Relaxed structures: F-43m AlAs(110) on Pnnm RuSb2(110)

4 cells of AlAs(110) on 3 of RuSb2(110), with [1-11] along [1-11]; the film is strained by −2.2% and −3.1% in the plane and +1.8% along its normal. The learned potential PET-MAD placed the film on the substrate, for up to three pairs of terminations. DFT then relaxed up to 6 Å on each side of the interface, with the rest of the substrate held and the rest of the film rigid, and the same atoms of each slab alone.

The interface (36 Al, 36 As, 30 Ru and 60 Sb atoms), relaxed in r2SCAN+rVV10:
162
Lattice="3.2012 8.9645 0 -9.6037 0 0 0 0 53.76" pbc="T T F"
Sb -6.402 3.891 7.044
Sb -3.2 3.891 7.044
Sb 0.001 3.891 7.044
Sb -4.799 8.887 7.987
Sb -1.598 8.887 7.987
Sb 1.603 8.887 7.987
Ru -8.003 2.451 8.673
Ru -4.802 2.451 8.673
Ru -1.601 2.451 8.673
Ru -6.402 6.933 8.76
Ru -3.201 6.933 8.76
Ru 0 6.933 8.76
Sb -4.798 4.994 9.57
Sb -1.597 4.994 9.57
Sb 1.604 4.994 9.57
Sb -6.401 1.89 10.734
Sb -3.199 1.89 10.734
Sb 0.002 1.89 10.734
Sb -6.402 8.002 11.132
Sb -3.201 8.002 11.132
Sb 0 8.002 11.132
Sb -4.802 4.89 12.4
Sb -1.601 4.89 12.4
Sb 1.601 4.89 12.4
Ru -6.403 2.922 13.185
Ru -3.201 2.922 13.185
Ru 0 2.922 13.185
Ru -4.802 7.405 13.185
Ru -1.601 7.405 13.185
Ru 1.601 7.405 13.185
Sb -8.003 0.955 13.971
Sb -4.802 0.955 13.971
Sb -1.601 0.955 13.971
Sb -6.402 6.853 15.231
Sb -3.201 6.853 15.231
Sb 0 6.853 15.231
Sb -6.403 3.994 15.591
Sb -3.201 3.994 15.591
Sb 0 3.994 15.591
Sb -8.003 0.928 16.852
Sb -4.802 0.928 16.852
Sb -1.601 0.928 16.852
Ru -8.003 3.442 17.637
Ru -4.802 3.442 17.637
Ru -1.601 3.442 17.637
Ru -6.403 7.925 17.637
Ru -3.201 7.925 17.637
Ru 0 7.925 17.637
Sb -4.802 5.957 18.423
Sb -1.601 5.957 18.423
Sb 1.601 5.957 18.423
Sb -6.403 2.891 19.683
Sb -3.201 2.891 19.683
Sb 0 2.891 19.683
Sb -6.403 0.032 20.043
Sb -3.201 0.032 20.043
Sb 0 0.032 20.043
Sb -4.802 5.93 21.304
Sb -1.601 5.93 21.304
Sb 1.601 5.93 21.304
Ru -6.403 3.962 22.089
Ru -3.201 3.962 22.089
Ru 0 3.962 22.089
Ru -4.802 8.445 22.089
Ru -1.601 8.445 22.089
Ru 1.601 8.445 22.089
Sb -8.003 1.994 22.875
Sb -4.802 1.994 22.875
Sb -1.601 1.994 22.875
Sb -3.2 7.829 24.114
Sb -6.425 7.875 24.148
Sb 0.003 7.862 24.15
Sb -6.411 5 24.521
Sb -3.171 4.979 24.524
Sb 0.043 4.998 24.548
Sb -7.947 1.849 25.656
Sb -1.704 1.922 25.661
Sb -4.798 1.919 25.788
Ru -3.16 8.869 26.433
Ru -0.102 0.044 26.457
Ru -4.818 4.46 26.533
Ru 0.021 8.899 26.513
Ru -7.957 4.329 26.58
Ru -1.556 4.407 26.578
Sb -4.927 7.074 27.328
Sb -1.611 7.013 27.361
Sb 1.498 6.888 27.503
Sb -0.007 2.741 28.04
Sb -6.256 3.502 28.516
Sb -3.195 4.54 28.544
As -2.845 1.07 29.817
Al -5.025 7.511 30.002
As -2.613 7.829 30.043
Al -5.252 1.28 30.138
Al 1.114 5.968 30.136
As -6.148 5.391 30.435
As 0.133 3.722 30.474
Al -2.247 3.255 30.664
As -6.077 8.893 31.94
Al -2.139 0.141 32.031
Al -8.513 2.235 32.192
Al -2.093 6.832 32.238
As -6.098 2.134 32.276
As 0.307 6.832 32.272
Al -5.39 4.417 32.482
As -2.995 4.58 32.49
As -2.847 1.106 34.222
Al -5.366 7.961 34.179
Al -5.276 1.123 34.322
As 0.329 3.334 34.26
Al 1.052 5.651 34.278
As -2.941 7.852 34.291
Al -2.085 3.381 34.365
As -6.157 5.679 34.371
As -9.308 0.012 36.327
Al -2.12 0.047 36.328
Al -8.523 2.288 36.328
As -6.107 2.253 36.327
Al -5.322 4.529 36.328
As -2.905 4.494 36.327
As 0.296 6.735 36.327
Al -2.12 6.77 36.328
As -2.905 1.132 38.366
Al -5.322 1.167 38.367
Al -2.12 3.408 38.367
As 0.296 3.373 38.366
As -6.107 5.614 38.366
Al 1.081 5.649 38.367
Al -5.322 7.891 38.367
As -2.905 7.855 38.366
As -9.308 0.012 40.406
Al -2.12 0.047 40.406
Al -8.523 2.288 40.406
As -6.107 2.253 40.406
Al -5.322 4.529 40.406
As -2.905 4.494 40.406
As 0.296 6.735 40.406
Al -2.12 6.77 40.406
Al -5.307 1.152 42.416
Al -2.106 3.394 42.416
Al 1.095 5.635 42.416
Al -5.307 7.876 42.416
As -2.886 1.108 42.466
As 0.315 3.349 42.466
As -6.087 5.59 42.466
As -2.886 7.832 42.466
As -9.31 0.011 44.443
As -6.109 2.252 44.443
As -2.907 4.493 44.443
As 0.294 6.735 44.443
Al -2.129 0.057 44.582
Al -8.532 2.299 44.582
Al -5.33 4.54 44.582
Al -2.129 6.781 44.582
Al -5.063 0.802 46.056
Al -1.862 3.043 46.056
Al 1.34 5.284 46.056
Al -5.063 7.526 46.056
As -2.79 0.965 46.762
As 0.412 3.206 46.762
As -5.991 5.447 46.762
As -2.79 7.688 46.762

The strained slab of F-43m AlAs(110) alone (36 Al and 36 As atoms), relaxed in r2SCAN+rVV10:
72
Lattice="3.2012 8.9645 0 -9.6037 0 0 0 0 30.24" pbc="T T F"
As -2.808 0.948 6.712
As 0.393 3.189 6.712
As -6.01 5.431 6.713
As -2.808 7.672 6.713
Al -5.088 0.795 7.411
Al -1.887 3.036 7.411
Al 1.314 5.277 7.411
Al -5.088 7.518 7.411
Al -2.148 0.039 8.901
Al -8.55 2.28 8.901
Al -5.349 4.521 8.901
Al -2.147 6.762 8.901
As -6.126 2.234 9.033
As -2.925 4.475 9.034
As 0.276 6.716 9.033
As -6.127 8.957 9.033
As -2.903 1.085 11.012
As 0.299 3.326 11.012
As -6.104 5.568 11.012
As -2.903 7.809 11.012
Al -5.326 1.132 11.067
Al -2.124 3.373 11.067
Al 1.077 5.614 11.066
Al -5.326 7.855 11.067
Al -2.136 0.024 13.08
As -6.122 2.23 13.079
Al -8.538 2.265 13.08
Al -5.337 4.506 13.08
As -2.921 4.471 13.079
Al -2.136 6.747 13.08
As 0.28 6.712 13.079
As -6.122 8.953 13.079
Al -5.337 1.145 15.119
As -2.921 1.109 15.118
Al -2.136 3.386 15.119
As 0.28 3.35 15.118
As -6.122 5.591 15.118
Al 1.065 5.627 15.119
As -2.921 7.833 15.118
Al -5.337 7.868 15.119
Al -2.136 0.024 17.158
As -6.122 2.23 17.157
Al -8.538 2.265 17.158
Al -5.337 4.506 17.158
As -2.921 4.471 17.157
Al -2.136 6.747 17.158
As 0.28 6.712 17.157
As -6.122 8.953 17.157
Al -5.323 1.13 19.167
As -2.901 1.085 19.218
As 0.3 3.326 19.218
Al -2.122 3.371 19.167
As -6.103 5.568 19.218
Al 1.08 5.612 19.167
As -2.901 7.809 19.218
Al -5.323 7.853 19.167
As -6.124 2.229 21.195
As -2.923 4.471 21.195
As 0.278 6.712 21.195
As -6.124 8.953 21.195
Al -2.145 0.035 21.334
Al -8.547 2.276 21.334
Al -5.346 4.517 21.334
Al -2.145 6.758 21.334
Al -5.078 0.779 22.808
Al -1.877 3.02 22.808
Al 1.324 5.262 22.808
Al -5.078 7.503 22.808
As -2.805 0.942 23.514
As 0.396 3.183 23.514
As -6.006 5.424 23.514
As -2.805 7.665 23.514
